Relaxed structures from a DFT study of an O dangling bond (backed by one Si) near the interface of SiO2 on Si0.75Ge0.25(110) strained to Si

They can include metastable forms and reference structures, such as a clean host or a free molecule. Learned potentials proposed many of the starting structures, and made any amorphous part.

A periodic cell (Ge24H5O73Si128, charge -1), relaxed in r2SCAN:
230
Lattice="10.8886 0 0 0 11.5491 0 -0.1192 0.8476 31.2664" pbc="T T T"
Si 1.49 4.193 0.448
Si 1.54 0.406 0.65
Si 8 6.142 0.637
Si 1.488 7.975 0.632
Si 7.954 2.192 0.66
Si 2.865 6.087 0.722
Si 2.753 9.951 0.707
Si 2.899 2.32 0.776
Si 6.729 4.186 0.841
Si 6.725 8.083 0.848
Si 8.069 9.998 0.793
Si 6.615 0.276 0.858
Si 0.028 4.165 2.407
Si 0.028 0.345 2.521
Si 9.515 2.24 2.47
Si 9.516 6.074 2.47
Ge 0.039 8 2.562
Si 9.549 9.97 2.609
Si 4.03 6.099 2.748
Si 3.998 9.953 2.703
Si 5.34 0.305 2.79
Si 4.049 2.253 2.792
Ge 5.423 4.181 2.806
Ge 5.404 8.042 2.799
Si 8.17 2.229 4.47
Si 1.286 4.193 4.462
Si 8.214 6.081 4.494
Si 1.251 0.303 4.555
Si 6.789 0.327 4.615
Ge 2.619 2.239 4.649
Si 2.669 6.078 4.628
Si 1.304 7.979 4.613
Ge 2.654 9.932 4.643
Ge 8.193 9.94 4.594
Si 6.868 4.167 4.661
Si 6.834 7.981 4.673
Si 10.857 0.267 6.516
Ge 9.472 2.191 6.483
Ge -0.013 4.172 6.478
Si 4.085 6.062 6.521
Si 9.504 6.11 6.466
Si 5.464 0.278 6.56
Ge 4.082 2.229 6.593
Si 5.478 4.165 6.557
Si -0.021 8.003 6.552
Si 5.441 7.99 6.573
Si 4.089 9.918 6.568
Si 9.515 9.912 6.579
Ge 8.129 6.069 8.421
Ge 1.349 0.274 8.477
Si 6.795 0.273 8.49
Si 2.707 2.228 8.534
Si 8.131 2.197 8.47
Si 1.338 4.113 8.47
Si 6.778 4.109 8.496
Ge 2.721 6.056 8.487
Si 1.341 8.003 8.48
Si 6.753 8.011 8.528
Si 2.744 9.881 8.505
Si 8.149 9.905 8.498
Si 9.491 2.18 10.395
Si -0.008 4.079 10.4
Si 4.078 6.078 10.446
Ge 9.546 6.055 10.395
Si 0.022 8.011 10.435
Si 9.515 9.891 10.417
Si -0.032 11.812 10.442
Ge 5.41 11.808 10.446
Si 4.014 2.195 10.47
Ge 5.42 4.117 10.462
Si 5.433 7.979 10.483
Si 4.039 9.856 10.475
Si 8.136 2.172 12.324
Si 1.32 4.081 12.345
Si 2.68 2.165 12.399
Si 6.784 4.075 12.417
Ge 2.68 6.043 12.372
Ge 8.138 6.035 12.379
Si 1.31 7.999 12.412
Si 6.743 7.971 12.442
Si 2.71 9.879 12.423
Ge 8.165 9.876 12.391
Si 1.343 11.782 12.365
Si 6.779 11.813 12.402
Si 4.059 2.135 14.308
Ge 9.523 2.181 14.254
Si 5.426 4.038 14.336
Si 0.008 4.12 14.287
Si 9.532 6.037 14.3
Si 5.42 11.787 14.321
Ge 4.096 6.03 14.36
Si -0.019 7.95 14.363
Si 5.42 7.998 14.403
Si 9.482 9.826 14.385
Si 4.028 9.887 14.399
Ge 0.015 11.744 14.355
Si 1.46 4.054 16.139
Ge 8.069 6.018 16.177
Si 2.78 2.122 16.267
Ge 8.197 2.135 16.266
Si 6.751 4.042 16.263
Si 2.727 5.989 16.304
Si 8.07 9.844 16.273
Si 1.351 11.806 16.345
Si 6.754 11.771 16.252
Ge 1.314 7.933 16.377
Si 6.662 7.965 16.409
Si 2.72 9.888 16.4
Si 0.164 4.121 18.031
Si 9.517 5.888 18.017
Si 4.124 2.128 18.216
Si 9.653 2.256 18.176
Si 5.459 4.051 18.232
Si 9.415 9.887 18.176
Si 5.478 11.753 18.226
Si 4.022 5.9 18.262
Si 10.685 7.898 18.269
Si -0.047 11.738 18.264
Si 5.25 7.885 18.409
Si 4.008 9.942 18.418
O 8.571 5.467 19.3
H 3.203 2.123 19.393
O 8.631 2.711 19.386
O 1.007 4.24 19.449
O 6.508 11.729 19.512
O 6.388 4.048 19.599
O 8.538 10.022 19.567
O 0.827 11.469 19.629
O 3.151 5.756 19.651
O 6.071 7.635 19.828
O 3.14 10.271 19.791
Si 7.971 4.095 19.926
Si 1.895 5.142 20.465
Si 7.46 10.826 20.463
Si 0.323 7.791 20.558
Si 1.757 10.566 20.608
O 1.046 6.403 21.023
O 1.139 9.123 20.988
H 9.89 7.837 21.206
O 6.614 9.718 21.273
Si 6.082 8.191 21.35
O 8.322 4.154 21.465
O 8.171 11.828 21.511
O 2.357 4.175 21.666
O 4.612 8.237 22.028
O 1.86 11.393 21.973
O 6.971 7.231 22.309
O 4.836 3.802 22.476
O 6.658 2.018 22.835
Si 3.269 3.468 22.791
O 3.076 1.853 22.907
Si 7.71 0.815 22.976
Si 8.663 4.634 22.952
O 9.141 6.182 23.046
Si 1.898 0.786 23.293
Si 6.036 3.353 23.486
O 9.867 3.729 23.493
Si 8.066 7.308 23.528
O 0.605 1.714 23.589
O 7.242 4.41 23.716
Si 4.455 8.313 23.651
O 8.383 8.905 23.656
O 6.95 11.179 23.727
O 8.974 1.263 23.848
O 3.203 9.226 24.026
Si 10.143 2.311 24.216
O 4.244 6.813 24.227
O 2.933 4.037 24.272
O 5.809 8.954 24.289
Si 7.209 9.757 24.417
O 2.028 11.396 24.597
O 5.334 3.123 24.932
O 7.735 6.88 25.064
Si 2.255 9.883 25.187
Si 3.943 3.731 25.518
O 0.998 8.972 25.512
Si 3.682 6.592 25.747
O 10.122 2.574 25.814
O 2.1 6.763 25.798
O 10.194 7.264 25.984
O 7.608 10.048 25.954
O 8.996 4.924 26.278
O 4.179 5.137 26.27
Si 8.8 6.536 26.263
O 3.302 2.624 26.481
H 6.27 12.157 26.503
Si 0.829 7.51 26.558
O 4.401 7.725 26.642
O 3.127 10.062 26.566
Si 9.481 3.539 26.956
Si 6.728 10.876 27.047
Si 4.151 9.136 27.382
O 5.521 9.943 27.506
O 8.142 7.089 27.64
O 8.175 2.847 27.654
O 0.724 6.075 27.698
O 1.373 1.474 27.846
Si 2.638 2.463 27.933
O 1.087 8.431 27.915
O 10.507 3.777 28.177
O 7.559 11.123 28.406
O 2.198 3.911 28.506
Si 0.813 4.804 28.614
O 9.913 12.183 28.608
O 9.725 9.569 28.697
O 3.701 1.693 28.897
O 3.797 8.745 28.923
Si 7.52 3.399 29.022
O 7.516 4.998 29.013
Si 7.493 6.597 29.017
Si 0.405 9.294 29.04
Si 0.582 12.256 29.011
O 5.973 2.947 29.113
Si 8.982 10.95 29.089
O 5.962 7.118 29.157
O 1.147 10.746 29.179
Si 4.807 2.213 29.94
Si 4.795 7.949 29.911
O 0.647 5.083 30.24
O 8.345 2.907 30.347
O 8.371 7.08 30.313
O 0.692 1.452 30.45
O 0.48 8.639 30.531
O 8.858 10.987 30.702
O 5.485 1.021 30.805
O 3.883 6.938 30.789
O 5.527 9.032 30.872
H 3.598 10.809 30.85
O 4.029 3.211 30.955
H 5.643 5.067 30.991

A periodic cell (Ge24H5O73Si128, charge -1), relaxed in r2SCAN:
230
Lattice="10.8886 0 0 0 11.5491 0 -0.1192 0.8476 31.2664" pbc="T T T"
Si 1.502 4.095 0.533
Si 1.512 0.329 0.609
Si 7.94 2.156 0.637
Si 7.969 6.085 0.619
Si 1.47 7.904 0.61
Si 2.857 6.029 0.685
Si 2.735 9.883 0.688
Si 2.906 2.214 0.774
Si 6.695 4.135 0.83
Si 6.707 8.039 0.815
Si 8.076 9.941 0.781
Si 6.63 0.217 0.852
Si 0.017 4.12 2.447
Si 0.011 0.3 2.493
Si 9.499 2.198 2.458
Si 9.498 6.029 2.454
Ge 0.026 7.953 2.544
Si 9.54 9.922 2.604
Si 4.026 6.054 2.717
Si 3.989 9.906 2.684
Si 5.347 0.25 2.782
Si 4.051 2.188 2.788
Ge 5.408 4.13 2.802
Ge 5.4 7.999 2.779
Si 1.239 0.27 4.533
Si 8.161 2.194 4.462
Si 1.285 4.161 4.482
Si 8.205 6.047 4.485
Si 6.786 0.288 4.613
Ge 2.613 2.2 4.641
Si 2.668 6.049 4.606
Si 1.297 7.945 4.596
Ge 2.646 9.901 4.627
Ge 8.189 9.903 4.59
Si 6.859 4.132 4.652
Si 6.825 7.947 4.661
Si 10.852 0.245 6.502
Ge 9.466 2.17 6.476
Ge -0.019 4.151 6.488
Si 4.081 6.043 6.505
Si 9.496 6.089 6.459
Si -0.025 7.98 6.54
Si 5.458 0.257 6.556
Ge 4.075 2.208 6.587
Si 5.471 4.145 6.551
Si 5.436 7.972 6.563
Si 4.08 9.898 6.556
Si 9.511 9.89 6.572
Ge 8.124 6.062 8.418
Ge 1.344 0.267 8.467
Si 6.79 0.265 8.486
Si 2.703 2.22 8.53
Si 8.126 2.189 8.464
Si 1.334 4.107 8.476
Si 6.774 4.102 8.49
Ge 2.718 6.05 8.473
Si 1.336 7.995 8.472
Si 6.748 8.005 8.52
Si 2.738 9.873 8.497
Si 8.147 9.898 8.492
Si 9.488 2.187 10.391
Si -0.012 4.086 10.407
Si 4.076 6.084 10.431
Ge 9.541 6.061 10.396
Si 0.018 8.018 10.429
Si 9.513 9.899 10.411
Si -0.034 11.819 10.436
Ge 5.406 11.814 10.443
Si 4.011 2.201 10.466
Ge 5.418 4.124 10.46
Si 5.431 7.986 10.478
Si 4.034 9.862 10.467
Si 8.134 2.191 12.321
Si 2.679 2.186 12.397
Si 1.319 4.101 12.351
Si 6.782 4.093 12.417
Ge 2.679 6.063 12.356
Ge 8.136 6.052 12.386
Si 1.307 8.018 12.408
Si 6.743 7.991 12.439
Si 2.708 9.898 12.419
Ge 8.164 9.897 12.387
Si 1.343 11.804 12.36
Si 6.775 11.833 12.401
Si 4.056 2.169 14.309
Ge 9.52 2.216 14.253
Si 5.427 4.071 14.34
Si 0.01 4.151 14.298
Ge 4.1 6.065 14.338
Si 9.529 6.063 14.311
Si 5.419 11.823 14.323
Si -0.024 7.979 14.361
Si 5.427 8.032 14.403
Si 4.029 9.917 14.393
Si 9.486 9.862 14.378
Ge 0.017 11.78 14.352
Si 1.457 4.096 16.157
Ge 8.078 6.053 16.201
Si 2.78 2.165 16.27
Ge 8.202 2.19 16.272
Si 6.739 4.089 16.281
Si 2.729 6.033 16.273
Si 8.081 9.903 16.265
Si 1.35 11.846 16.345
Si 6.758 11.824 16.253
Ge 1.305 7.971 16.377
Si 6.688 8.017 16.404
Si 2.712 9.923 16.386
Si 0.186 4.188 18.074
Si 9.519 5.938 18.056
Si 4.117 2.178 18.224
Si 9.665 2.317 18.185
Si 4.029 5.99 18.22
Si 9.411 9.957 18.177
Si 5.464 11.798 18.216
Si 5.443 4.11 18.26
Si 10.669 7.966 18.272
Si -0.035 11.801 18.277
Si 5.28 7.948 18.394
Si 4.005 9.982 18.393
O 8.585 5.505 19.347
H 3.188 2.159 19.393
O 8.613 2.752 19.376
O 1.045 4.326 19.486
O 6.461 11.743 19.523
O 6.385 4.106 19.619
O 3.079 5.993 19.56
O 8.517 10.085 19.557
O 0.857 11.568 19.633
O 6.067 7.679 19.828
O 3.141 10.304 19.762
Si 7.969 4.129 19.952
Si 1.904 5.325 20.444
Si 7.433 10.861 20.472
Si 0.283 7.921 20.565
Si 1.787 10.654 20.611
O 0.988 6.524 21.019
O 1.118 9.236 20.986
H 9.845 7.983 21.2
O 6.632 9.733 21.299
Si 6.077 8.21 21.363
O 8.328 4.131 21.495
O 8.116 11.891 21.503
O 2.513 4.49 21.662
O 4.6 8.27 22.021
O 1.971 11.477 21.96
O 6.969 7.224 22.302
O 3.127 2.084 22.589
O 4.967 3.984 22.553
Si 3.375 3.667 22.735
Si 7.735 0.85 22.998
O 6.638 2.029 22.953
Si 8.755 4.621 22.961
O 9.179 6.189 23.011
Si 2.124 0.956 23.211
O 10.003 3.755 23.478
Si 8.089 7.299 23.498
O 0.753 1.728 23.633
Si 6.104 3.416 23.575
Si 4.402 8.403 23.642
O 9.062 1.321 23.749
O 8.387 8.887 23.659
O 7.384 4.381 23.809
O 7.047 11.198 23.789
O 3.173 9.308 24.044
Si 10.255 2.306 24.18
O 4.147 6.89 24.212
O 5.807 8.974 24.25
O 2.959 4.058 24.259
Si 7.223 9.742 24.426
O 2.747 11.779 24.492
O 5.367 3.257 25.017
O 7.802 6.85 25.048
O 0.722 10.037 25.009
Si 2.239 10.273 25.042
Si 3.931 3.808 25.541
Si 3.623 6.702 25.735
O 10.146 2.545 25.79
O 2.018 6.905 25.833
O 7.563 9.956 25.991
O 10.271 7.122 26.109
O 9.019 4.871 26.33
O 4.056 5.237 26.289
Si 8.799 6.476 26.273
O 3.304 2.703 26.52
H 6.477 12.218 26.496
O 4.364 7.828 26.61
O 2.942 10.091 26.551
Si 9.47 3.446 26.946
Si 0.803 7.081 26.87
Si 6.727 10.881 27.036
Si 4.047 9.25 27.323
O 5.373 10.137 27.419
O 8.15 2.783 27.635
O 8.125 7.042 27.631
O 1.396 1.352 27.784
O 1.017 8.342 27.847
Si 2.669 2.321 27.935
O 0.869 5.827 27.898
O 10.484 3.625 28.202
O 7.518 11.003 28.445
O 9.902 12.086 28.565
O 2.189 3.678 28.695
O 9.694 9.476 28.709
Si 0.803 4.514 28.795
O 3.742 1.523 28.858
O 3.772 8.795 28.878
Si 0.578 12.154 28.947
Si 7.483 3.348 28.995
O 7.423 4.947 28.954
Si 7.434 6.549 28.989
Si 0.377 9.216 29.012
O 5.954 2.854 29.097
O 5.919 7.113 29.105
O 1.138 10.645 29.135
Si 8.964 10.871 29.082
Si 4.749 7.955 29.85
Si 4.809 2.087 29.922
O 8.33 2.897 30.321
O 8.327 6.997 30.288
O 0.704 1.362 30.385
O 0.558 4.877 30.364
O 0.5 8.53 30.483
O 3.822 6.926 30.704
O 8.883 10.941 30.7
O 5.507 0.919 30.798
H 3.575 10.753 30.828
O 4.015 3.078 30.931
O 5.498 8.992 30.85
H 5.6 5.018 30.985

A periodic cell (Ge24H5O73Si128, charge -1), relaxed in r2SCAN:
230
Lattice="10.8886 0 0 0 11.5491 0 -0.1192 0.8476 31.2664" pbc="T T T"
Si 1.495 4.118 0.54
Si 1.474 0.339 0.608
Si 7.912 2.18 0.638
Si 7.944 6.099 0.616
Si 1.452 7.918 0.627
Si 2.852 6.061 0.66
Si 2.712 9.901 0.695
Si 6.62 0.228 0.85
Si 2.879 2.221 0.774
Si 6.663 4.155 0.834
Si 6.687 8.055 0.826
Si 8.062 9.947 0.789
Si -0.009 0.317 2.499
Si 9.483 2.219 2.453
Si 0.008 4.138 2.452
Si 9.479 6.04 2.45
Ge 0.003 7.966 2.55
Si 9.526 9.938 2.608
Si 4.017 6.062 2.699
Si 3.975 9.918 2.685
Si 5.338 0.259 2.781
Si 4.032 2.192 2.786
Ge 5.389 4.136 2.81
Ge 5.383 8.009 2.786
Si 1.227 0.281 4.536
Si 8.153 2.205 4.463
Si 1.275 4.171 4.485
Si 8.192 6.055 4.485
Si 6.776 0.299 4.614
Ge 2.604 2.209 4.645
Si 2.659 6.058 4.593
Si 1.287 7.954 4.595
Ge 2.634 9.912 4.628
Ge 8.177 9.914 4.594
Si 6.847 4.14 4.655
Si 6.815 7.957 4.662
Si 10.845 0.252 6.505
Ge 9.46 2.177 6.476
Ge -0.025 4.158 6.492
Si 4.073 6.05 6.496
Si 9.489 6.095 6.458
Si 10.858 7.986 6.541
Si 5.452 0.264 6.557
Ge 4.069 2.215 6.589
Si 5.464 4.152 6.554
Si 5.429 7.978 6.564
Si 4.074 9.905 6.555
Si 9.505 9.896 6.573
Ge 8.122 6.066 8.421
Ge 1.341 0.271 8.467
Si 6.787 0.269 8.486
Si 2.7 2.224 8.532
Si 8.123 2.194 8.465
Si 1.332 4.111 8.477
Si 6.77 4.106 8.492
Ge 2.716 6.054 8.47
Si 1.334 7.999 8.47
Si 6.746 8.009 8.519
Si 2.736 9.877 8.496
Si 8.144 9.901 8.494
Si 9.489 2.188 10.391
Si -0.01 4.087 10.409
Si 4.077 6.086 10.429
Ge 9.543 6.062 10.398
Si 0.02 8.019 10.43
Si 9.514 9.9 10.411
Si -0.032 11.82 10.437
Ge 5.408 11.815 10.445
Si 4.013 2.202 10.467
Ge 5.419 4.125 10.462
Si 5.432 7.987 10.476
Si 4.036 9.863 10.465
Si 8.14 2.19 12.323
Si 2.686 2.185 12.4
Si 1.324 4.099 12.352
Si 6.787 4.092 12.418
Ge 2.684 6.062 12.356
Ge 8.142 6.05 12.389
Si 1.312 8.017 12.408
Si 6.75 7.989 12.433
Si 2.714 9.897 12.416
Ge 8.17 9.896 12.388
Si 1.349 11.803 12.36
Si 6.781 11.832 12.401
Si 4.066 2.167 14.31
Ge 9.529 2.213 14.254
Si 0.02 4.147 14.302
Si 5.438 4.067 14.343
Ge 4.109 6.06 14.338
Si 9.54 6.057 14.313
Si 5.429 11.82 14.326
Si -0.016 7.975 14.361
Si 5.438 8.027 14.396
Si 4.04 9.913 14.387
Si 9.496 9.86 14.377
Ge 0.027 11.777 14.354
Si 1.469 4.092 16.162
Ge 8.096 6.042 16.208
Si 2.793 2.161 16.272
Ge 8.22 2.184 16.277
Si 6.752 4.081 16.285
Si 2.742 6.028 16.274
Si 8.094 9.901 16.265
Si 1.367 11.841 16.343
Si 6.769 11.82 16.256
Ge 1.315 7.965 16.375
Si 6.709 8.008 16.388
Si 2.726 9.915 16.376
Si 0.211 4.182 18.09
Si 9.537 5.929 18.069
Si 4.124 2.168 18.232
Si 9.691 2.308 18.191
Si 4.047 5.984 18.221
Si 9.43 9.957 18.177
Si 5.471 11.79 18.219
Si 5.454 4.098 18.265
Si 10.682 7.962 18.273
Si -0.006 11.79 18.284
Si 5.31 7.938 18.368
Si 4.024 9.961 18.38
H 3.194 2.147 19.4
O 8.625 2.738 19.37
O 8.605 5.49 19.36
O 1.079 4.323 19.493
O 6.469 11.739 19.526
O 6.401 4.099 19.62
O 3.099 6.002 19.558
O 8.539 10.099 19.556
O 0.89 11.546 19.627
O 3.15 10.237 19.741
O 6.13 7.683 19.79
Si 7.984 4.112 19.957
Si 1.939 5.321 20.459
Si 7.453 10.871 20.473
Si 0.308 7.918 20.562
Si 1.827 10.646 20.624
O 1.012 6.522 21.017
O 1.124 9.234 21.001
H 9.863 7.962 21.188
Si 6.148 8.195 21.327
O 6.669 9.727 21.3
O 8.342 4.095 21.5
O 8.13 11.903 21.505
O 2.561 4.516 21.68
O 2.081 11.476 21.931
O 4.676 8.205 22.007
O 7.057 7.217 22.259
O 2.994 2.049 22.565
O 4.957 3.858 22.569
Si 3.341 3.577 22.741
Si 7.819 0.822 23.03
Si 8.746 4.581 22.974
O 9.226 6.138 23.02
O 6.741 2.01 23.079
Si 2.117 0.8 23.362
O 9.962 3.704 23.526
Si 8.152 7.266 23.474
Si 6.103 3.388 23.616
Si 4.513 8.339 23.622
O 9.198 1.211 23.742
O 8.496 8.848 23.654
O 0.886 1.85 23.813
O 7.35 4.416 23.796
O 7.134 11.146 23.796
O 3.323 9.3 24.045
Si 10.311 2.277 24.231
O 4.165 6.864 24.218
O 5.919 8.89 24.232
O 2.98 4.056 24.267
O 1.276 10.983 24.288
Si 7.316 9.691 24.414
O 3.42 11.944 24.399
Si 2.692 10.554 24.883
O 7.831 6.848 25.032
O 5.386 3.28 25.077
Si 3.926 3.807 25.554
Si 3.606 6.698 25.731
O 10.091 2.513 25.838
O 1.996 6.91 25.822
O 7.637 9.896 25.989
O 10.275 7.146 26.136
O 9.036 4.883 26.349
O 4.028 5.247 26.315
Si 8.799 6.48 26.275
O 2.85 10.116 26.469
H 6.711 12.242 26.468
O 3.283 2.723 26.558
O 4.309 7.868 26.591
Si 0.808 7.05 26.896
Si 9.44 3.446 26.968
Si 6.782 10.873 26.975
Si 4.028 9.32 27.245
O 5.314 10.267 27.154
O 8.104 2.813 27.648
O 8.109 7.051 27.623
O 1.354 1.353 27.795
O 1.03 8.342 27.842
O 0.871 5.808 27.919
Si 2.636 2.318 27.955
O 10.447 3.625 28.235
O 7.466 10.868 28.45
O 9.849 12.044 28.549
O 2.152 3.657 28.745
O 9.692 9.438 28.699
Si 0.772 4.499 28.828
O 3.829 8.953 28.828
O 3.701 1.505 28.878
O 7.338 4.979 28.949
Si 0.525 12.15 28.949
Si 7.428 3.38 28.998
Si 7.397 6.579 28.978
Si 0.374 9.203 29.019
O 5.909 2.857 29.095
O 5.897 7.191 29.073
O 1.111 10.645 29.119
Si 8.927 10.815 29.08
Si 4.735 8.042 29.817
Si 4.779 2.08 29.928
O 8.289 2.94 30.318
O 8.291 7.012 30.281
O 0.634 1.346 30.393
O 0.523 4.892 30.386
O 0.5 8.525 30.487
O 3.757 7.024 30.628
O 8.859 10.903 30.694
O 5.496 0.918 30.797
H 3.542 10.77 30.827
O 3.995 3.075 30.94
O 5.483 9.035 30.857
H 5.556 5.05 30.996

A periodic cell (Ge24H5O73Si128, net moment 1 μB), relaxed in r2SCAN:
230
Lattice="10.8886 0 0 0 11.5491 0 -0.1192 0.8476 31.2664" pbc="T T T"
Si 1.504 4.094 0.532
Si 1.504 0.326 0.604
Si 7.938 2.155 0.631
Si 7.97 6.08 0.618
Si 1.468 7.901 0.62
Si 2.861 6.03 0.677
Si 2.733 9.881 0.687
Si 6.629 0.215 0.849
Si 2.906 2.208 0.767
Si 6.691 4.133 0.828
Si 6.71 8.037 0.822
Si 8.078 9.938 0.786
Si 0.02 4.117 2.446
Si 0.011 0.298 2.493
Si 9.498 2.199 2.452
Si 9.497 6.026 2.454
Ge 0.023 7.949 2.549
Si 9.54 9.923 2.607
Si 4.028 6.051 2.711
Si 3.987 9.905 2.682
Si 5.347 0.246 2.78
Si 4.047 2.186 2.784
Ge 5.409 4.123 2.801
Ge 5.401 7.994 2.782
Si 1.238 0.27 4.532
Si 8.162 2.19 4.457
Si 1.284 4.161 4.48
Si 8.205 6.042 4.483
Si 6.784 0.289 4.612
Ge 2.615 2.196 4.641
Si 2.67 6.045 4.6
Si 1.296 7.944 4.596
Ge 2.648 9.896 4.628
Ge 8.189 9.9 4.592
Si 6.857 4.131 4.653
Si 6.823 7.947 4.663
Si 10.854 0.24 6.502
Ge 9.465 2.17 6.473
Ge -0.018 4.146 6.487
Si 4.078 6.043 6.503
Si 9.495 6.089 6.458
Si -0.023 7.976 6.542
Si 5.459 0.253 6.556
Ge 4.074 2.208 6.587
Si 5.471 4.141 6.551
Si 5.436 7.968 6.566
Si 4.079 9.898 6.558
Si 9.51 9.889 6.574
Ge 8.127 6.057 8.419
Ge 1.341 0.269 8.468
Si 6.788 0.266 8.487
Si 2.704 2.217 8.53
Si 8.128 2.185 8.464
Si 1.332 4.108 8.477
Si 6.773 4.102 8.49
Ge 2.719 6.047 8.473
Si 1.334 7.996 8.475
Si 6.747 8.006 8.523
Si 2.738 9.87 8.498
Si 8.148 9.894 8.495
Si 9.486 2.187 10.393
Si -0.011 4.082 10.409
Si 4.074 6.086 10.432
Ge 9.54 6.062 10.4
Si 0.018 8.015 10.433
Si 9.51 9.9 10.415
Si -0.033 11.816 10.439
Ge 5.408 11.811 10.446
Si 4.01 2.202 10.468
Ge 5.419 4.12 10.46
Si 5.431 7.983 10.479
Si 4.032 9.864 10.47
Si 8.134 2.19 12.323
Si 2.68 2.184 12.4
Si 1.317 4.102 12.353
Si 6.78 4.095 12.419
Ge 2.68 6.061 12.358
Ge 8.136 6.051 12.388
Si 1.306 8.019 12.412
Si 6.742 7.993 12.44
Si 2.708 9.897 12.423
Ge 8.163 9.896 12.391
Si 1.341 11.806 12.363
Si 6.773 11.835 12.405
Si 4.054 2.172 14.312
Ge 9.518 2.219 14.257
Si 5.426 4.07 14.342
Si 0.009 4.15 14.301
Ge 4.098 6.067 14.341
Si 9.528 6.064 14.314
Si 5.418 11.822 14.328
Si -0.025 7.978 14.363
Si 5.428 8.031 14.404
Si 4.029 9.919 14.397
Si 9.485 9.865 14.382
Ge 0.016 11.78 14.356
Si 1.454 4.099 16.162
Ge 8.078 6.053 16.204
Si 2.778 2.167 16.273
Ge 8.202 2.192 16.277
Si 6.737 4.092 16.282
Si 2.727 6.034 16.274
Si 8.08 9.905 16.269
Si 1.35 11.849 16.346
Si 6.756 11.827 16.258
Ge 1.302 7.973 16.379
Si 6.689 8.019 16.403
Si 2.711 9.922 16.387
Si 0.187 4.192 18.082
Si 9.517 5.942 18.063
Si 4.113 2.179 18.227
Si 9.664 2.323 18.191
Si 4.028 5.993 18.219
Si 9.41 9.964 18.182
Si 5.46 11.799 18.22
Si 5.439 4.111 18.26
Si 10.667 7.971 18.273
Si -0.036 11.807 18.278
Si 5.284 7.948 18.388
Si 4.005 9.98 18.393
H 3.183 2.157 19.396
O 8.611 2.755 19.381
O 8.585 5.507 19.353
O 1.046 4.334 19.493
O 6.455 11.745 19.527
O 6.38 4.111 19.618
O 3.082 6.001 19.562
O 8.519 10.094 19.563
O 0.86 11.58 19.634
O 6.081 7.68 19.818
O 3.135 10.292 19.762
Si 7.963 4.132 19.955
Si 1.906 5.337 20.447
Si 7.429 10.865 20.475
Si 0.278 7.928 20.565
Si 1.784 10.656 20.605
O 0.993 6.538 21.022
O 1.1 9.25 20.997
H 9.838 7.979 21.197
O 6.632 9.733 21.301
Si 6.089 8.206 21.352
O 8.309 4.132 21.501
O 8.106 11.897 21.51
O 2.517 4.508 21.67
O 4.609 8.252 22.013
O 1.98 11.48 21.957
O 6.978 7.224 22.299
O 3.127 2.102 22.588
O 4.971 3.997 22.568
Si 3.379 3.688 22.742
Si 7.726 0.851 23.005
O 6.631 2.032 22.974
Si 8.752 4.621 22.961
O 9.187 6.187 23.011
Si 2.118 0.978 23.187
O 10.001 3.752 23.47
Si 8.099 7.299 23.493
O 0.743 1.719 23.63
Si 6.105 3.424 23.591
Si 4.422 8.382 23.629
O 8.397 8.889 23.654
O 9.058 1.313 23.757
O 7.389 4.384 23.823
O 7.039 11.195 23.794
O 3.189 9.305 24.02
Si 10.246 2.309 24.177
O 4.141 6.885 24.215
O 5.813 8.964 24.247
O 2.957 4.064 24.268
Si 7.227 9.737 24.422
O 2.726 11.789 24.482
O 0.748 10.069 24.935
O 5.364 3.266 25.032
O 7.814 6.857 25.047
Si 2.304 10.279 25.012
Si 3.925 3.811 25.553
Si 3.627 6.706 25.744
O 10.149 2.545 25.787
O 2.024 6.932 25.842
O 7.572 9.945 25.988
O 10.284 7.123 26.118
O 9.032 4.873 26.329
O 4.046 5.242 26.304
Si 8.806 6.476 26.273
O 3.291 2.702 26.525
O 2.899 10.055 26.535
H 6.583 12.253 26.495
O 4.38 7.842 26.599
Si 9.471 3.445 26.945
Si 0.81 7.062 26.89
Si 6.747 10.897 27.02
Si 4.058 9.265 27.304
O 5.334 10.223 27.321
O 8.147 2.786 27.629
O 8.133 7.041 27.632
O 1.389 1.335 27.785
Si 2.663 2.307 27.941
O 0.89 5.805 27.901
O 1.014 8.332 27.858
O 10.483 3.616 28.203
O 7.498 10.949 28.455
O 9.887 12.064 28.555
O 2.184 3.655 28.715
O 9.688 9.456 28.716
Si 0.802 4.496 28.805
O 3.741 1.506 28.856
O 7.409 4.948 28.948
O 3.808 8.836 28.864
Si 0.562 12.143 28.948
Si 7.477 3.349 28.988
Si 7.434 6.549 28.987
Si 0.37 9.203 29.027
O 5.95 2.844 29.089
O 5.923 7.127 29.097
O 1.127 10.635 29.137
Si 8.952 10.849 29.086
Si 4.757 7.969 29.844
Si 4.81 2.075 29.917
O 8.325 2.901 30.315
O 8.325 6.993 30.288
O 0.684 1.352 30.385
O 0.552 4.872 30.368
O 0.495 8.518 30.496
O 3.807 6.948 30.68
O 8.881 10.935 30.703
O 5.512 0.909 30.793
H 3.572 10.751 30.827
O 4.017 3.067 30.927
O 5.502 8.995 30.857
H 5.591 5.021 30.985
